Relaxed structures from a DFT study of one Mo atom on free-standing graphene with a single C vacancy, at 2% biaxial tension

They can include metastable forms and reference structures, such as a clean host or a free molecule. Learned potentials proposed many of the starting structures, and made any amorphous part.

A slab (C71Mo), relaxed in r2SCAN+rVV10:
72
Lattice="15.0231 0 0 -7.5115 13.0104 0 0 0 14" pbc="T T F"
C 7.51 0.002 6.237
C 7.51 1.447 6.235
C 6.261 2.172 6.241
C 8.759 2.172 6.239
C 6.26 3.616 6.236
C 8.759 3.616 6.234
C 5.009 4.339 6.239
C 7.51 4.338 6.229
C 10.01 4.339 6.237
C -2.509 5.792 6.238
C 2.506 5.792 6.24
C 5.007 5.783 6.232
C 7.51 5.78 6.232
C 10.013 5.782 6.23
C -1.255 6.512 6.24
C 1.251 6.512 6.241
C 3.755 6.505 6.233
C 6.258 6.502 6.235
C 8.761 6.502 6.235
C 11.264 6.505 6.232
C -3.751 7.944 6.237
C 3.748 7.944 6.237
C -1.252 7.952 6.237
C 1.249 7.952 6.237
C -2.501 8.67 6.24
C -0.002 8.674 6.238
C 2.497 8.67 6.24
C -0.002 10.118 6.238
C 2.493 10.115 6.25
C -1.248 10.841 6.243
C 1.244 10.841 6.241
C -1.244 12.287 6.243
C 1.24 12.287 6.241
C 5.027 0.002 6.264
C 9.992 0.002 6.26
C 5.015 1.448 6.267
C 10.005 1.448 6.263
C 3.76 2.173 6.303
C 11.259 2.173 6.298
C -1.268 3.648 6.306
C 1.264 3.648 6.308
C 3.76 3.621 6.266
C 11.26 3.621 6.262
C -0.002 4.359 6.29
C 2.514 4.356 6.262
C 12.506 4.356 6.259
C -0.002 5.794 6.252
C 6.255 7.943 6.259
C 8.764 7.943 6.259
C 4.996 8.655 6.256
C 7.51 8.667 6.295
C 10.023 8.655 6.258
C -4.987 10.091 6.304
C -2.496 10.115 6.252
C 4.984 10.091 6.302
C -3.74 10.832 6.289
C 3.736 10.832 6.286
C -3.721 12.284 6.308
C 3.718 12.284 6.304
C 2.517 1.455 6.413
C 12.503 1.455 6.408
C -1.274 2.221 6.438
C 1.27 2.221 6.439
C 7.51 10.103 6.405
C -6.227 10.8 6.435
C 6.223 10.8 6.433
C -4.955 13.002 6.44
C 4.951 13.002 6.435
C -0.002 1.603 6.664
C -6.126 12.21 6.664
C 6.122 12.209 6.66
Mo 15.019 0 7.771
